Relaxed structures: Zn0.25Mg0.75S0.9375Se0.0625/Ge on Ge(110)

Each layer is strained to the substrate's lattice, and an alloy is one quasirandom cell.

Bulk Zn0.25Mg0.75S0.9375Se0.0625, strained in its (110) plane (12 Mg, 15 S, 1 Se and 4 Zn atoms), relaxed in r2SCAN+rVV10:
32
Lattice="7.9903 0 0 0 11.3 0 0 0 7.8578" pbc="T T T"
S 1.955 4.318 0.994
S 6.049 4.335 1.004
Zn 0.022 5.676 0.998
Mg 3.993 5.683 1
S 5.981 9.985 0.995
Zn 0.012 11.236 1.046
Zn 3.979 11.28 1.003
S 2.003 9.929 1.054
S 0 1.377 2.889
S 3.992 1.382 2.89
Mg 1.994 2.799 2.91
Mg 5.995 2.799 2.91
S 0.06 7.085 2.893
S 3.932 7.143 2.937
Zn 1.987 8.477 2.922
Mg 5.995 8.461 2.901
Mg 0.004 11.208 4.823
S 2.017 4.23 4.896
S 5.981 4.244 4.892
Mg 0.015 5.643 4.909
Mg 3.992 5.679 4.892
S 2.001 9.807 4.861
S 5.983 9.853 4.892
Mg 3.988 11.262 4.894
Se 0.006 1.351 6.912
S 3.989 1.355 6.936
Mg 2.051 2.851 6.907
Mg 5.939 2.853 6.912
S 7.98 7.04 6.937
S 3.998 7.092 6.882
Mg 1.985 8.468 6.923
Mg 5.995 8.498 6.909

A superlattice of the two layers (64 Ge, 24 Mg, 30 S, 2 Se and 8 Zn atoms), relaxed in r2SCAN:
128
Lattice="7.9903 0 0 0 11.3 0 0 0 31.6961" pbc="T T T"
Zn 0.016 5.618 0.946
Zn 0.024 11.206 0.924
S 1.916 4.126 0.984
S 6.073 4.143 0.999
Mg 3.983 5.48 1.042
S 1.999 9.786 1.034
S 5.994 9.855 0.952
Zn 3.974 11.218 0.961
Mg 5.995 8.261 2.848
S 7.988 1.159 2.93
Mg 1.98 2.559 2.9
Mg 6.008 2.564 2.905
S 0.054 6.9 2.942
Zn 1.987 8.26 2.885
S 3.994 1.185 2.965
S 3.937 6.938 2.976
S 2.007 9.597 4.823
Mg 0.004 10.967 4.826
S 2.01 4.028 4.853
S 5.979 4.051 4.85
Mg 0.013 5.437 4.904
Mg 3.981 5.469 4.908
S 5.977 9.633 4.852
Mg 3.986 11.036 4.917
Mg 2.044 2.632 6.848
Se 0.004 1.135 6.892
S 3.992 1.156 6.925
Mg 5.947 2.642 6.852
S 7.988 6.833 6.915
S 3.997 6.881 6.885
Mg 1.987 8.255 6.867
Mg 6.002 8.267 6.859
S 1.949 4.092 8.792
S 6.042 4.116 8.797
Zn 0.018 5.456 8.813
Mg 3.981 5.458 8.842
S 2.007 9.713 8.846
S 5.98 9.76 8.796
Zn 3.984 11.067 8.831
Zn 0.01 11.01 8.875
S 7.987 1.135 10.736
S 3.994 1.158 10.726
Mg 1.983 2.558 10.683
Mg 6.003 2.568 10.681
S 0.057 6.87 10.704
Zn 1.991 8.247 10.691
Mg 5.993 8.237 10.691
S 3.936 6.916 10.784
S 2.008 4.018 12.631
S 5.979 4.051 12.616
S 2.001 9.577 12.615
Mg 0.015 5.412 12.692
Mg 3.977 5.438 12.728
S 5.978 9.616 12.675
Mg 0.002 10.95 12.661
Mg 3.982 11.004 12.703
Mg 5.916 2.712 14.648
S 3.994 1.185 14.702
Se 7.988 1.221 14.697
Mg 2.07 2.702 14.669
S 7.989 6.847 14.718
Mg 1.991 8.284 14.682
Mg 5.993 8.283 14.706
S 3.991 6.858 14.755
Ge 2.008 4.343 16.67
Ge 5.979 4.339 16.664
Ge 1.999 9.972 16.662
Ge 5.989 9.971 16.676
Ge 3.995 0.074 16.849
Ge 7.988 5.722 16.848
Ge 7.989 0.047 16.908
Ge 3.994 5.741 16.883
Ge 0 1.67 18.744
Ge 3.994 1.672 18.722
Ge 7.989 7.321 18.723
Ge 1.996 3.084 18.758
Ge 5.993 3.083 18.755
Ge 3.995 7.326 18.751
Ge 2 8.732 18.762
Ge 5.989 8.734 18.772
Ge 0.001 0.238 20.736
Ge 3.995 0.233 20.72
Ge 0 5.882 20.72
Ge 3.995 5.876 20.731
Ge 1.996 4.467 20.766
Ge 5.995 4.466 20.764
Ge 1.996 10.123 20.766
Ge 5.995 10.125 20.77
Ge 0.002 1.648 22.734
Ge 3.996 1.647 22.726
Ge 0.001 7.299 22.723
Ge 3.997 7.301 22.724
Ge 1.999 3.06 22.763
Ge 5.995 3.059 22.763
Ge 1.999 8.712 22.762
Ge 5.994 8.713 22.761
Ge 0.003 0.233 24.727
Ge 3.996 0.232 24.727
Ge 0.003 5.886 24.723
Ge 3.997 5.888 24.717
Ge 2.002 4.477 24.755
Ge 5.993 4.476 24.757
Ge 2 10.117 24.767
Ge 5.995 10.12 24.76
Ge 3.997 1.645 26.724
Ge 0.004 1.657 26.71
Ge 0.001 7.287 26.727
Ge 3.999 7.282 26.719
Ge 2.004 3.064 26.755
Ge 5.992 3.061 26.758
Ge 2.003 8.697 26.769
Ge 5.993 8.699 26.754
Ge 0.003 0.252 28.697
Ge 3.999 0.25 28.729
Ge 0 5.895 28.735
Ge 4.001 5.913 28.739
Ge 6.001 10.14 28.737
Ge 2.005 4.488 28.756
Ge 5.99 4.476 28.767
Ge 1.996 10.139 28.76
Ge 1.988 2.91 30.646
Ge 5.993 8.597 30.64
Ge 6.006 2.901 30.668
Ge 2.006 8.585 30.668
Ge 0.01 1.479 30.794
Ge 3.989 1.501 30.829
Ge 0 7.18 30.809
Ge 4.005 7.191 30.816
